Relaxed surfaces of Y2WN2 (P4/nmm)

Miller indices refer to the conventional cell with roughly a = 3.4 Å, c = 12.3 Å. A slab's termination, or an adsorbate's site, needn't be the most stable one. Unless it was free, the lattice is the bulk crystal's, which may come from another functional.

A (001) slab (4 N, 2 W and 4 Y atoms), relaxed in r2SCAN with the first 3 atoms held:
10
Lattice="3.4457 0 0 0 3.4457 0 0 0 25.5088" pbc="T T F"
W 2.584 2.584 10.876
Y 0.861 0.861 13
N 2.584 2.584 12.951
N 0.861 0.861 7.743
Y 2.584 2.584 7.69
W 0.861 0.861 9.785
N 0.861 0.861 15.433
Y 2.584 2.584 15.429
Y 0.861 0.861 17.806
N 2.584 2.584 17.767
